Relaxed surfaces of TiPbPd (Pnma)

Miller indices refer to the conventional cell with roughly a = 35.2 Å, b = 4.4 Å, c = 6.2 Å. A slab's termination, or an adsorbate's site, needn't be the most stable one. Unless it was free, the lattice is the bulk crystal's, which may come from another functional.

A (301) slab (32 Pb, 32 Pd and 32 Ti atoms), relaxed in PBEsol with the first 38 atoms held:
96
Lattice="4.3862 0 0 0 39.9089 0 0 0 25.4224" pbc="T T F"
Pd 3.29 21.911 10.609
Ti 3.29 24.597 10.709
Pd 1.097 14.608 10.834
Pd 1.097 34.546 10.802
Pb 1.097 37.22 11.149
Pb 3.29 4.586 11.185
Pd 3.29 7.311 11.165
Ti 1.097 17.287 11.177
Pd 3.29 27.258 11.15
Ti 3.29 9.979 11.525
Pb 3.29 29.921 11.492
Ti 1.097 2.57 11.808
Pb 1.097 22.95 12.028
Pb 3.29 15.338 12.217
Ti 3.29 35.273 12.178
Ti 1.097 27.953 12.526
Pd 3.29 37.952 12.524
Pb 1.097 8.041 12.568
Pd 3.29 18.012 12.553
Pb 3.29 0.712 12.855
Pd 1.097 10.71 12.898
Ti 3.29 20.708 12.897
Pd 1.097 30.649 12.869
Ti 1.097 13.388 13.245
Pb 1.097 33.324 13.205
Pb 3.29 25.711 13.394
Ti 3.29 6.183 13.615
Pb 1.097 18.74 13.931
Ti 1.097 38.683 13.897
Pb 1.097 4.167 14.237
Ti 3.29 31.375 14.245
Pd 1.097 1.442 14.257
Pb 3.29 11.442 14.274
Pd 1.097 21.404 14.272
Pd 3.29 14.116 14.62
Pd 3.29 34.053 14.589
Ti 1.097 24.064 14.713
Pd 1.097 26.75 14.813
Pd 1.097 27.829 7.505
Pb 3.29 37.21 7.559
Pd 1.097 6.037 7.715
Pb 1.097 30.471 7.657
Pb 3.29 22.602 7.83
Pb 1.097 15.151 8.023
Pb 3.29 7.791 8.25
Ti 3.29 4.718 8.348
Ti 1.097 35.66 8.472
Pd 1.097 38.336 8.745
Pd 1.097 17.941 8.843
Ti 3.29 28.511 8.772
Pb 1.097 1.076 8.879
Pd 3.29 31.131 9.119
Pd 3.29 10.558 9.158
Pb 3.29 33.873 9.225
Pd 1.097 3.718 9.337
Ti 1.097 20.983 9.325
Ti 3.29 16.345 9.431
Pd 1.097 23.547 9.372
Ti 3.29 13.715 9.519
Pb 1.097 26.32 9.69
Ti 1.097 8.998 9.754
Pb 3.29 19.213 10.001
Ti 3.29 39.173 10.048
Ti 1.097 6.29 10.088
Pb 1.097 11.875 10.324
Pd 3.29 1.914 10.394
Ti 1.097 31.917 10.405
Pd 1.097 6.839 15.028
Ti 3.29 16.745 15.017
Pb 3.29 36.787 15.098
Ti 3.29 2.462 15.335
Ti 1.097 9.488 15.375
Pb 1.097 29.448 15.422
Pb 3.29 22.342 15.732
Ti 3.29 39.663 15.669
Ti 1.097 34.946 15.904
Ti 1.097 32.317 15.991
Pd 3.29 5.034 16.085
Pd 3.29 25.114 16.05
Ti 3.29 27.678 16.097
Pb 1.097 14.789 16.197
Pd 1.097 17.531 16.304
Pd 1.097 38.104 16.264
Pb 3.29 7.677 16.544
Pd 3.29 30.721 16.579
Pd 3.29 10.325 16.677
Ti 1.097 20.151 16.65
Ti 3.29 13.001 16.951
Ti 1.097 4.035 17.075
Pb 1.097 0.962 17.172
Pb 3.29 33.51 17.4
Pb 1.097 26.06 17.593
Pd 3.29 2.716 17.708
Pb 3.29 18.19 17.765
Pb 1.097 11.451 17.863
Pd 3.29 20.832 17.917

A (301) slab (32 Pb, 32 Pd and 32 Ti atoms), relaxed in PBEsol with the first 44 atoms held:
96
Lattice="4.3862 0 0 0 39.9089 0 0 0 28.0811" pbc="T T F"
Pd 3.29 10.593 11.719
Ti 1.097 0.71 11.788
Pb 1.097 20.686 11.826
Pd 3.29 30.664 11.938
Ti 3.29 33.35 12.039
Pd 1.097 3.39 12.132
Pd 1.097 23.361 12.163
Pb 1.097 6.064 12.478
Pb 3.29 13.339 12.515
Pd 3.29 16.064 12.494
Ti 1.097 26.039 12.507
Pd 3.29 36.011 12.48
Pb 3.29 38.674 12.821
Ti 3.29 18.732 12.855
Ti 1.097 11.323 13.137
Pb 1.097 31.703 13.358
Ti 3.29 4.117 13.507
Pb 3.29 24.091 13.546
Pd 3.29 6.795 13.854
Pb 1.097 16.793 13.897
Pd 3.29 26.765 13.882
Ti 1.097 36.706 13.855
Pb 3.29 9.465 14.184
Pd 1.097 19.463 14.227
Ti 3.29 29.461 14.226
Pd 1.097 39.402 14.199
Pb 1.097 2.167 14.535
Ti 1.097 22.141 14.574
Pb 3.29 34.464 14.724
Ti 3.29 14.935 14.944
Ti 1.097 7.526 15.227
Pb 1.097 27.493 15.26
Ti 3.29 0.219 15.574
Pd 1.097 10.194 15.587
Pb 1.097 12.919 15.566
Pb 3.29 20.194 15.603
Pd 1.097 30.156 15.601
Pd 3.29 2.897 15.918
Pd 3.29 22.868 15.95
Ti 1.097 32.817 16.042
Pd 1.097 35.503 16.143
Pb 3.29 5.572 16.255
Ti 3.29 25.548 16.293
Pd 1.097 15.665 16.362
Pb 1.097 13.405 8.013
Pd 1.097 36.537 8.813
Pd 1.097 16.095 8.915
Pb 1.097 39.177 8.998
Pb 3.29 31.369 9.158
Ti 3.29 11.938 9.417
Ti 1.097 19.059 9.418
Pb 1.097 23.963 9.356
Ti 3.29 14.48 9.524
Pb 1.097 10.041 9.959
Pb 3.29 17.298 9.992
Ti 3.29 37.202 10.093
Pd 1.097 7.417 10.206
Pd 1.097 26.75 10.175
Pd 3.29 19.972 10.357
Pd 3.29 39.81 10.436
Ti 1.097 29.747 10.626
Ti 3.29 25.185 10.745
Pd 1.097 32.305 10.703
Pd 1.097 12.859 10.822
Ti 3.29 22.506 10.776
Pb 3.29 2.536 10.899
Pb 1.097 35.069 11.027
Ti 1.097 15.356 11.274
Pb 3.29 27.995 11.35
Ti 3.29 8.071 11.473
Ti 1.097 18.187 16.608
Pb 1.097 38.172 16.731
Ti 3.29 10.903 16.807
Pb 3.29 31.098 17.054
Pb 1.097 23.722 17.182
Ti 1.097 1.073 17.336
Ti 1.097 3.752 17.305
Pd 3.29 13.399 17.26
Pd 3.29 33.862 17.378
Ti 3.29 36.42 17.455
Pd 1.097 26.357 17.645
Pd 1.097 6.286 17.724
Pd 3.29 18.841 17.875
Pd 3.29 39.416 17.906
Ti 1.097 28.965 17.988
Pb 1.097 8.96 18.09
Pb 3.29 16.217 18.122
Ti 1.097 11.778 18.557
Pb 3.29 2.295 18.725
Ti 3.29 7.199 18.663
Ti 1.097 14.32 18.664
Pb 1.097 34.798 18.923
Pb 3.29 26.99 19.083
Pd 3.29 10.163 19.166
Pd 3.29 29.63 19.268
Pb 3.29 12.853 20.068

A (100) slab (16 Pb, 16 Pd and 16 Ti atoms), relaxed in PBEsol:
48
Lattice="4.3862 0 0 0 6.2299 0 0 0 48.1625" pbc="T T F"
Pb 1.097 5.003 7.181
Pd 3.29 3.214 7.659
Ti 1.097 1.744 7.773
Ti 3.29 4.666 9.702
Pd 1.097 6.225 9.719
Pb 3.29 1.546 9.79
Pb 1.097 4.69 11.938
Ti 1.097 1.571 11.967
Pd 3.29 3.115 11.976
Pd 1.097 0.003 14.159
Pb 3.29 1.563 14.173
Ti 3.29 4.674 14.152
Ti 1.097 1.566 16.365
Pd 3.29 3.122 16.373
Pb 1.097 4.687 16.365
Pd 1.097 0.008 18.574
Pb 3.29 1.566 18.571
Ti 3.29 4.682 18.57
Ti 1.097 1.576 20.79
Pd 3.29 3.118 20.765
Pb 1.097 4.7 20.777
Pd 1.097 0.122 22.933
Ti 3.29 4.759 22.903
Pb 3.29 1.863 23.18
Pb 1.097 4.366 24.982
Pd 3.29 6.108 25.23
Ti 1.097 1.471 25.259
Pb 3.29 1.53 27.385
Pd 1.097 3.112 27.398
Ti 3.29 4.653 27.372
Ti 1.097 1.548 29.592
Pb 1.097 4.664 29.591
Pd 3.29 6.222 29.589
Pb 3.29 1.543 31.798
Pd 1.097 3.108 31.789
Ti 3.29 4.664 31.797
Ti 1.097 1.555 34.011
Pb 1.097 4.667 33.99
Pd 3.29 6.227 34.003
Pb 3.29 1.54 36.225
Pd 1.097 3.115 36.187
Ti 3.29 4.659 36.195
Pd 3.29 0.005 38.443
Pb 1.097 4.684 38.373
Ti 1.097 1.563 38.461
Ti 3.29 4.486 40.39
Pd 1.097 3.016 40.504
Pb 3.29 1.227 40.981

A (001) slab (32 Pb, 32 Pd and 32 Ti atoms), relaxed in PBEsol with the first 32 atoms held:
96
Lattice="4.3862 0 0 0 35.262 0 0 0 27.775" pbc="T T F"
Pd 1.097 18.784 12.206
Pd 3.29 3.317 12.338
Pd 3.29 7.711 12.348
Pd 3.29 12.122 12.346
Pd 1.097 23.14 12.314
Pd 1.097 27.551 12.312
Pd 1.097 31.945 12.322
Pd 3.29 16.478 12.454
Pb 1.097 34.362 13.58
Ti 3.29 18.804 13.801
Pb 1.097 3.305 13.919
Ti 3.29 5.506 13.906
Pb 1.097 7.714 13.912
Ti 3.29 9.918 13.907
Pb 1.097 12.12 13.904
Ti 3.29 14.344 13.912
Pb 1.097 20.936 13.856
Ti 3.29 23.137 13.869
Pb 1.097 25.345 13.863
Ti 3.29 27.549 13.868
Pb 1.097 29.751 13.871
Ti 3.29 31.975 13.863
Ti 3.29 1.173 13.974
Pb 1.097 16.731 14.195
Pd 3.29 34.109 15.321
Pd 3.29 20.948 15.437
Pd 3.29 25.342 15.427
Pd 3.29 29.753 15.429
Pd 1.097 5.509 15.461
Pd 1.097 9.92 15.463
Pd 1.097 14.314 15.453
Pd 1.097 1.153 15.569
Pb 1.097 11.597 7.021
Pb 1.097 3.416 7.197
Pb 1.097 34.451 7.396
Pb 1.097 7.554 7.511
Ti 3.29 5.513 7.763
Ti 3.29 9.515 7.772
Ti 3.29 12.005 8.835
Ti 3.29 2.963 9.025
Pd 3.29 34.595 9.01
Pd 1.097 13.667 9.082
Pd 1.097 9.855 9.247
Pd 1.097 1.32 9.324
Pd 1.097 5.331 9.266
Pd 3.29 25.354 9.332
Pd 3.29 20.75 9.442
Pd 3.29 29.9 9.378
Pb 3.29 18.25 10.232
Pb 3.29 14.363 10.637
Pb 3.29 32.257 10.558
Ti 1.097 34.238 10.637
Pb 3.29 23.088 10.666
Pb 3.29 27.608 10.68
Pb 3.29 5.531 10.811
Ti 1.097 7.657 10.764
Pb 3.29 9.862 10.83
Ti 1.097 20.853 10.825
Ti 1.097 25.344 10.798
Ti 1.097 29.848 10.808
Ti 1.097 3.329 10.901
Ti 1.097 12.031 10.869
Ti 1.097 16.301 10.965
Pb 3.29 0.882 11.172
Pb 3.29 18.513 16.603
Ti 1.097 33.932 16.81
Ti 1.097 20.96 16.874
Pb 3.29 27.493 16.945
Ti 1.097 29.662 16.906
Ti 1.097 3.222 16.95
Ti 1.097 7.713 16.977
Ti 1.097 12.217 16.967
Pb 3.29 23.162 16.964
Ti 1.097 25.288 17.011
Pb 3.29 5.457 17.109
Pb 3.29 9.978 17.095
Ti 1.097 16.607 17.138
Pb 3.29 31.994 17.138
Pb 3.29 14.626 17.217
Pb 3.29 0.619 17.543
Pd 3.29 3.119 18.333
Pd 3.29 7.723 18.443
Pd 3.29 12.269 18.397
Pd 1.097 18.951 18.451
Pd 1.097 22.962 18.509
Pd 1.097 27.486 18.528
Pd 1.097 31.298 18.693
Pd 3.29 16.964 18.765
Ti 3.29 20.594 18.75
Ti 3.29 29.636 18.94
Ti 3.29 23.144 20.012
Ti 3.29 27.146 20.003
Pb 1.097 25.185 20.264
Pb 1.097 16.82 20.379
Pb 1.097 21.047 20.578
Pb 1.097 29.228 20.754

A (101) slab (32 Pb, 32 Pd and 32 Ti atoms), relaxed in PBEsol with the first 40 atoms held:
96
Lattice="4.3862 0 0 0 35.8081 0 0 0 28.1403" pbc="T T F"
Pb 3.29 7.869 11.594
Ti 3.29 25.761 11.56
Pb 1.097 23.592 11.93
Pd 3.29 32.548 11.945
Ti 1.097 5.68 11.989
Pd 3.29 14.65 11.977
Ti 3.29 21.483 12.247
Ti 1.097 1.269 12.655
Pb 3.29 3.378 12.683
Pd 3.29 10.307 12.746
Pd 3.29 28.204 12.711
Pb 1.097 19.51 12.996
Ti 3.29 17.11 13.133
Pb 3.29 34.987 13.08
Pd 3.29 5.978 13.501
Pb 1.097 14.919 13.512
Pd 3.29 23.879 13.485
Ti 1.097 32.822 13.476
Ti 3.29 12.751 13.897
Pb 3.29 30.646 13.854
Ti 1.097 28.477 14.243
Pb 1.097 10.582 14.286
Pb 3.29 26.309 14.628
Pd 1.097 35.25 14.639
Ti 3.29 8.406 14.664
Pd 1.097 17.349 14.655
Ti 1.097 24.118 15.008
Pb 1.097 6.241 15.06
Pb 3.29 21.717 15.144
Pd 1.097 13.023 15.429
Pd 1.097 30.921 15.394
Pb 1.097 2.041 15.458
Ti 3.29 4.151 15.485
Ti 1.097 19.745 15.893
Pd 1.097 8.679 16.195
Pb 3.29 17.636 16.21
Pd 1.097 26.578 16.163
Ti 3.29 35.547 16.151
Pb 1.097 33.359 16.546
Ti 1.097 15.466 16.58
Pb 1.097 8.98 7.572
Pd 3.29 22.589 7.577
Pb 3.29 25.093 8.483
Pb 1.097 5.156 8.745
Ti 3.29 7.079 8.652
Pd 1.097 34.478 8.73
Pb 3.29 20.271 8.851
Ti 1.097 22.926 8.921
Pb 1.097 1.285 9.028
Pd 1.097 11.372 9.247
Ti 3.29 9.707 9.287
Pd 1.097 29.853 9.434
Ti 3.29 3.413 9.503
Pb 3.29 16.448 9.865
Ti 1.097 18.408 9.994
Pd 1.097 25.367 10.005
Pd 1.097 7.666 10.062
Ti 3.29 34.584 10.095
Pb 1.097 32.343 10.297
Ti 1.097 14.483 10.533
Pb 3.29 12.298 10.655
Pd 1.097 21.09 10.664
Ti 3.29 30.11 10.854
Pd 3.29 1.093 11.043
Pd 1.097 3.362 10.967
Pb 1.097 27.818 11.116
Ti 1.097 10.038 11.293
Pd 3.29 18.914 11.356
Pd 1.097 22.314 16.785
Ti 3.29 31.19 16.848
Pb 3.29 13.409 17.025
Pd 1.097 4.327 17.097
Pd 3.29 2.058 17.174
Ti 1.097 11.117 17.287
Pd 3.29 20.138 17.476
Pb 1.097 28.93 17.486
Ti 3.29 26.745 17.608
Pb 3.29 8.884 17.844
Ti 1.097 6.644 18.045
Pd 3.29 15.86 18.135
Ti 3.29 22.82 18.146
Pd 3.29 33.561 18.078
Pb 1.097 24.78 18.275
Ti 1.097 2.007 18.637
Pd 3.29 11.375 18.707
Pd 3.29 29.856 18.894
Ti 1.097 31.52 18.853
Pb 3.29 4.134 19.112
Ti 3.29 18.301 19.219
Pb 1.097 20.956 19.289
Pb 3.29 0.263 19.395
Pd 3.29 6.749 19.41
Ti 1.097 34.149 19.488
Pb 1.097 16.135 19.657
Pd 1.097 18.638 20.563
Pb 3.29 32.247 20.568

A (201) slab (32 Pb, 32 Pd and 32 Ti atoms), relaxed in PBEsol with the first 32 atoms held:
96
Lattice="4.3862 0 0 0 37.3986 0 0 0 26.4942" pbc="T T F"
Ti 1.097 20.217 11.149
Pd 1.097 22.859 11.644
Pb 3.29 36.866 11.748
Ti 3.29 8.83 11.797
Pd 1.097 13.51 11.794
Pb 3.29 18.188 11.808
Ti 3.29 27.517 11.762
Pb 1.097 6.759 12.543
Ti 1.097 16.109 12.529
Pb 1.097 25.437 12.483
Pd 3.29 30.115 12.497
Ti 1.097 34.796 12.494
Pd 3.29 20.767 12.647
Ti 3.29 23.409 13.142
Pb 3.29 32.711 13.224
Pd 1.097 37.382 13.243
Ti 3.29 4.767 13.305
Pd 1.097 9.351 13.262
Pb 3.29 14.028 13.27
Pb 1.097 2.682 13.624
Ti 1.097 11.949 14
Pd 3.29 16.624 13.996
Pd 3.29 25.975 13.97
Ti 1.097 30.635 13.963
Pb 1.097 21.586 14.204
Ti 3.29 0.524 14.686
Pb 3.29 9.872 14.731
Ti 3.29 19.24 14.733
Pb 3.29 28.56 14.699
Pd 1.097 33.235 14.698
Pd 1.097 5.28 14.815
Pd 3.29 3.022 15.35
Pb 1.097 1.619 6.779
Pb 3.29 30.251 7.507
Ti 3.29 4.124 8.205
Pd 3.29 14.42 8.219
Pb 1.097 19.48 8.208
Ti 1.097 28.59 8.187
Pd 1.097 36.629 8.166
Pb 3.29 7.125 8.28
Pd 3.29 24.021 8.398
Pb 3.29 26.706 8.595
Pd 3.29 1.219 8.87
Pd 1.097 31.185 8.888
Pd 1.097 3.092 9.091
Ti 3.29 17.017 9.084
Ti 3.29 35.936 9.105
Pb 1.097 33.887 9.291
Pd 3.29 9.83 9.543
Pb 1.097 14.999 9.527
Ti 1.097 5.569 9.705
Ti 1.097 24.455 9.668
Pb 3.29 21.785 9.85
Ti 1.097 8.24 9.89
Ti 1.097 0.67 10.208
Pd 1.097 17.634 10.298
Pd 1.097 26.992 10.307
Ti 3.29 31.756 10.253
Ti 3.29 12.97 10.356
Pb 1.097 10.954 10.879
Pb 3.29 3.299 10.953
Pd 3.29 6.264 10.971
Pb 1.097 29.602 11.034
Pd 3.29 34.229 11.005
Ti 1.097 26.425 15.343
Pb 1.097 17.243 15.432
Ti 1.097 7.763 15.533
Pd 3.29 12.469 15.475
Pb 1.097 35.771 15.56
Pb 3.29 24.04 15.89
Ti 3.29 33.787 16.112
Ti 3.29 15.079 16.216
Pd 1.097 19.83 16.236
Pd 1.097 28.876 16.239
Ti 1.097 1.145 16.407
Pb 3.29 5.691 16.607
Pd 3.29 36.747 16.828
Ti 1.097 3.66 16.906
Pd 3.29 8.383 16.924
Pb 1.097 31.569 16.909
Pb 1.097 13.122 16.989
Ti 1.097 22.388 17.086
Ti 3.29 26.769 17.23
Pd 1.097 25.09 17.492
Ti 3.29 10.899 17.633
Pd 1.097 15.744 17.615
Ti 3.29 29.462 17.676
Pb 3.29 1.94 18.023
Pb 3.29 20.372 17.982
Pd 3.29 32.394 18.128
Ti 1.097 18.406 18.337
Pd 3.29 23.12 18.373
Pb 1.097 8.787 18.488
Pb 1.097 27.73 18.822
Pb 3.29 16.704 18.877
Pd 1.097 11.385 19.002
